Relaxed surfaces of FeCuRh2 (Fm-3m)

Miller indices refer to the conventional cell with roughly a = 5.9 Å. A slab's termination, or an adsorbate's site, needn't be the most stable one. Unless it was free, the lattice is the bulk crystal's, which may come from another functional.

A (110) slab (20 Cu, 20 Fe and 40 Rh atoms), relaxed in r2SCAN:
80
Lattice="7.2497 0 0 -2.4166 13.68 0 0 0 22.7113" pbc="T T F"
Cu 3.625 5.13 7.028
Cu -1.208 11.97 7.028
Cu 6.041 1.71 7.057
Cu 1.208 8.55 7.057
Fe 1.221 3.441 7.239
Rh 6.005 4.247 7.23
Rh 1.245 6.013 7.23
Fe 6.028 6.819 7.239
Fe 3.638 10.281 7.239
Rh 1.172 11.087 7.23
Rh 3.661 12.853 7.23
Fe 1.195 13.659 7.239
Rh 1.179 0.83 7.263
Rh 3.654 2.59 7.263
Rh 3.595 7.67 7.263
Rh -1.179 9.43 7.263
Rh 4.848 0.86 9.242
Rh -0.015 2.56 9.242
Rh 2.437 4.282 9.237
Cu 0 5.13 9.245
Rh 4.813 5.978 9.237
Rh 0.015 7.7 9.242
Rh 2.402 9.4 9.242
Rh 4.853 11.122 9.237
Cu 2.417 11.97 9.245
Rh -0.02 12.818 9.237
Cu 2.417 1.71 9.27
Fe 4.838 3.443 9.296
Fe 2.411 6.817 9.296
Cu 4.833 8.55 9.27
Fe 0.005 10.283 9.296
Fe 4.828 13.657 9.296
Rh 1.205 0.87 11.356
Cu 6.041 1.71 11.356
Rh 3.628 2.55 11.356
Fe 1.221 3.444 11.356
Rh 6.061 4.277 11.356
Cu 3.625 5.13 11.356
Rh 1.188 5.983 11.356
Fe 6.029 6.816 11.356
Rh 3.622 7.71 11.356
Cu 1.208 8.55 11.356
Rh -1.205 9.39 11.356
Fe 3.637 10.284 11.356
Rh 1.228 11.117 11.356
Cu -1.208 11.97 11.356
Rh 3.605 12.823 11.356
Fe 1.196 13.656 11.356
Cu 2.417 1.71 13.441
Fe 4.838 3.443 13.415
Fe 2.411 6.817 13.415
Cu 4.833 8.55 13.441
Fe 0.005 10.283 13.415
Fe 4.828 13.657 13.415
Rh 4.848 0.86 13.469
Rh -0.015 2.56 13.469
Rh 2.437 4.282 13.474
Cu 0 5.13 13.466
Rh 4.813 5.978 13.474
Rh 0.015 7.7 13.469
Rh 2.402 9.4 13.469
Rh 4.853 11.122 13.474
Cu 2.417 11.97 13.466
Rh -0.02 12.818 13.474
Rh 1.179 0.83 15.449
Rh 3.654 2.59 15.449
Rh 3.595 7.67 15.449
Rh -1.179 9.43 15.449
Fe 1.221 3.441 15.472
Rh 6.005 4.247 15.481
Rh 1.245 6.013 15.481
Fe 6.028 6.819 15.472
Fe 3.638 10.281 15.472
Rh 1.172 11.087 15.481
Rh 3.661 12.853 15.481
Fe 1.195 13.659 15.472
Cu 6.041 1.71 15.655
Cu 3.625 5.13 15.683
Cu 1.208 8.55 15.655
Cu -1.208 11.97 15.683

A (100) slab (16 Cu, 16 Fe and 32 Rh atoms), relaxed in r2SCAN with the first 32 atoms held:
64
Lattice="4.1856 0 0 0 16.7506 0 0 0 24.7264" pbc="T T F"
Rh 2.093 0.011 10.13
Rh 0 2.085 10.145
Rh 2.093 4.18 10.144
Rh 0 6.291 10.131
Rh 2.093 8.386 10.13
Rh 0 10.46 10.145
Rh 2.093 12.555 10.144
Rh 0 14.666 10.131
Cu 2.093 2.094 11.618
Fe 0 4.213 11.6
Cu 2.093 6.281 11.618
Fe 0 8.35 11.636
Cu 2.093 10.469 11.618
Fe 0 12.588 11.6
Cu 2.093 14.657 11.618
Fe 0 16.725 11.636
Rh 2.093 0.008 13.092
Rh 0 2.103 13.091
Rh 2.093 4.176 13.105
Rh 0 6.272 13.104
Rh 2.093 8.383 13.092
Rh 0 10.478 13.091
Rh 2.093 12.552 13.105
Rh 0 14.647 13.104
Fe 2.093 2.067 14.596
Cu 0 4.186 14.578
Fe 2.093 6.305 14.56
Cu 0 8.373 14.578
Fe 2.093 10.442 14.596
Cu 0 12.561 14.578
Fe 2.093 14.68 14.56
Cu 0 16.749 14.578
Rh 2.093 0.011 7.301
Rh 0 2.089 7.284
Rh 2.093 4.197 7.262
Rh 0 6.281 7.276
Rh 2.093 8.386 7.301
Rh 0 10.464 7.284
Rh 2.093 12.573 7.262
Rh 0 14.657 7.276
Fe 2.093 2.122 8.636
Fe 2.093 6.277 8.647
Fe 2.093 10.497 8.636
Fe 2.093 14.653 8.647
Cu 0 4.19 8.654
Cu 0 8.368 8.666
Cu 0 12.565 8.654
Cu 0 16.744 8.666
Rh 0 2.096 16.106
Rh 2.093 4.191 16.095
Rh 0 6.272 16.105
Rh 2.093 8.37 16.108
Rh 0 10.472 16.106
Rh 2.093 12.566 16.095
Rh 0 14.648 16.105
Rh 2.093 16.745 16.108
Fe 0 0.003 17.412
Fe 0 4.166 17.411
Fe 0 8.378 17.412
Fe 0 12.541 17.411
Cu 2.093 2.1 17.549
Cu 2.093 10.475 17.549
Cu 2.093 6.278 17.55
Cu 2.093 14.653 17.55

A (331) slab (16 Cu, 16 Fe and 32 Rh atoms), relaxed in r2SCAN:
64
Lattice="4.1856 0 0 0 18.2521 0 0 0 25.2074" pbc="T T F"
Cu 2.093 6.225 7.282
Rh 0 4.764 7.546
Rh 2.093 13.889 7.56
Fe 2.093 3.37 8
Fe 0 12.448 8.009
Rh 0 1.853 8.279
Rh 2.093 10.985 8.291
Cu 2.093 0.429 8.443
Cu 0 9.567 8.379
Rh 2.093 8.214 8.892
Rh 0 17.328 8.92
Fe 0 6.711 9.112
Fe 2.093 15.857 9.204
Rh 0 14.467 9.444
Rh 2.093 5.306 9.598
Cu 0 3.825 9.873
Cu 2.093 12.984 9.888
Rh 2.093 2.345 10.242
Rh 0 11.473 10.232
Fe 0 0.946 10.61
Fe 2.093 10.095 10.636
Rh 0 8.643 10.842
Rh 2.093 17.77 10.923
Cu 0 16.319 11.231
Cu 2.093 7.234 11.265
Rh 0 5.783 11.564
Rh 2.093 14.913 11.591
Fe 2.093 4.294 11.937
Fe 0 13.443 11.852
Rh 0 2.892 12.242
Rh 2.093 12.046 12.254
Cu 2.093 1.454 12.622
Cu 0 10.563 12.585
Rh 2.093 9.125 12.965
Rh 0 18.222 12.953
Fe 0 7.723 13.27
Fe 2.093 16.826 13.355
Rh 2.093 6.234 13.643
Rh 0 15.356 13.616
Cu 0 4.783 13.942
Cu 2.093 13.95 13.977
Rh 0 12.499 14.284
Rh 2.093 3.374 14.365
Fe 0 1.921 14.571
Fe 2.093 11.071 14.597
Rh 2.093 0.543 14.975
Rh 0 9.672 14.965
Cu 2.093 8.192 15.334
Cu 0 17.285 15.319
Rh 0 6.711 15.609
Rh 2.093 15.802 15.763
Fe 0 14.412 16.003
Fe 2.093 5.306 16.094
Rh 0 3.802 16.315
Rh 2.093 12.94 16.287
Cu 2.093 2.45 16.828
Cu 0 11.588 16.765
Rh 0 1.032 16.916
Rh 2.093 10.164 16.929
Fe 0 8.647 17.207
Fe 2.093 17.821 17.198
Rh 0 16.379 17.647
Rh 2.093 7.253 17.661
Cu 0 5.792 17.925

A (311) slab (24 Cu, 24 Fe and 48 Rh atoms), relaxed in r2SCAN:
96
Lattice="8.3713 0 0 0 13.8918 0 0 0 25.0488" pbc="T T F"
Cu 6.288 4.603 7.29
Cu 0.006 11.543 7.305
Rh 2.114 2.072 7.839
Rh 6.245 2.081 7.754
Rh 8.369 9.016 7.761
Rh 4.181 9.045 7.85
Fe 4.239 6.332 8.185
Fe 8.312 6.346 8.171
Fe 2.02 13.257 8.161
Fe 6.316 13.304 8.199
Rh 0.01 3.754 8.509
Rh 4.175 3.772 8.477
Rh 2.098 10.687 8.51
Rh 6.258 10.734 8.492
Cu 8.341 1.168 8.735
Cu 2.076 8.072 8.781
Cu 4.207 1.176 8.888
Cu 6.292 8.167 8.855
Rh 2.078 5.627 9.257
Rh 4.16 12.586 9.259
Rh 6.286 5.733 9.475
Rh 8.365 12.677 9.488
Fe 2.12 3.229 9.934
Fe 6.25 3.232 9.867
Fe 8.35 10.176 9.871
Fe 4.194 10.19 9.952
Rh 2.06 0.661 10.246
Rh 6.306 0.675 10.32
Rh 0.004 7.604 10.289
Rh 4.184 7.623 10.277
Cu 0.051 5.035 10.724
Cu 4.133 5.039 10.669
Cu 2.131 11.972 10.721
Cu 6.214 12.002 10.689
Rh 8.359 2.494 11.098
Rh 2.08 9.418 11.133
Rh 4.197 2.529 11.24
Rh 6.285 9.501 11.221
Fe 4.156 13.855 11.542
Fe 2.082 6.872 11.56
Fe 0.026 0.018 11.728
Fe 6.3 6.989 11.696
Rh 6.251 4.462 12.095
Rh 8.35 11.389 12.103
Rh 2.125 4.403 12.154
Rh 4.194 11.379 12.166
Cu 2.05 1.856 12.499
Cu 0 8.841 12.525
Cu 4.186 8.841 12.525
Cu 6.321 1.933 12.551
Rh 0.021 6.292 12.946
Rh 4.177 6.303 12.883
Rh 6.247 13.279 12.895
Rh 2.12 13.219 12.955
Fe 8.346 3.772 13.321
Fe 2.071 10.692 13.354
Fe 4.215 3.826 13.507
Fe 6.289 10.809 13.489
Rh 4.173 1.261 13.809
Rh 2.086 8.181 13.828
Rh 6.292 8.263 13.916
Rh 0.011 1.295 13.951
Cu 6.24 5.71 14.328
Cu 8.32 12.647 14.325
Cu 2.158 5.679 14.361
Cu 4.238 12.642 14.38
Rh 2.066 3.114 14.729
Rh 6.311 3.129 14.804
Rh 4.187 10.058 14.772
Rh 8.367 10.077 14.76
Fe 6.251 0.561 15.115
Fe 4.177 7.491 15.097
Fe 2.121 0.557 15.182
Fe 0.022 7.505 15.178
Rh 0.006 5.004 15.561
Rh 2.085 11.948 15.574
Rh 4.211 5.095 15.79
Rh 6.293 12.054 15.792
Cu 4.164 2.614 16.161
Cu 2.079 9.514 16.194
Cu 0.03 2.621 16.314
Cu 6.295 9.609 16.268
Rh 8.36 0.035 16.541
Rh 6.274 6.995 16.539
Rh 4.195 0.018 16.572
Rh 2.113 6.947 16.558
Fe 2.055 4.377 16.85
Fe 6.352 4.425 16.888
Fe 0.059 11.335 16.878
Fe 4.132 11.349 16.864
Rh 6.258 1.717 17.211
Rh 4.19 8.637 17.199
Rh 2.127 1.708 17.296
Rh 0.002 8.665 17.289
Cu 8.366 6.139 17.745
Cu 2.083 13.078 17.759
